Relaxed crystal structures

Li2SrAg2 (I4/mmm), relaxed in r2SCAN:
{"group": "I4/mmm", "cell": {"a": 4.825, "c": 9.964}, "sites": [["Sr", "2a", 0, 0, 0], ["Ag", "4d", 0, 0.5, 0.25], ["Li", "4e", 0, 0, 0.3538]]}

SrAg2Zn2 (I4/mmm), relaxed in r2SCAN:
{"group": "I4/mmm", "cell": {"a": 4.595, "c": 10.221}, "sites": [["Sr", "2a", 0, 0, 0], ["Ag", "4d", 0, 0.5, 0.25], ["Zn", "4e", 0, 0, 0.3771]]}

Li2LaAg2 (I4/mmm), relaxed in r2SCAN:
{"group": "I4/mmm", "cell": {"a": 4.815, "c": 9.33}, "sites": [["La", "2a", 0, 0, 0], ["Ag", "4d", 0, 0.5, 0.25], ["Li", "4e", 0, 0, 0.36]]}

CaAg2Zn2 (I4/mmm), relaxed in r2SCAN:
{"group": "I4/mmm", "cell": {"a": 4.276, "c": 10.969}, "sites": [["Ca", "2a", 0, 0, 0], ["Ag", "4d", 0, 0.5, 0.25], ["Zn", "4e", 0, 0, 0.3891]]}
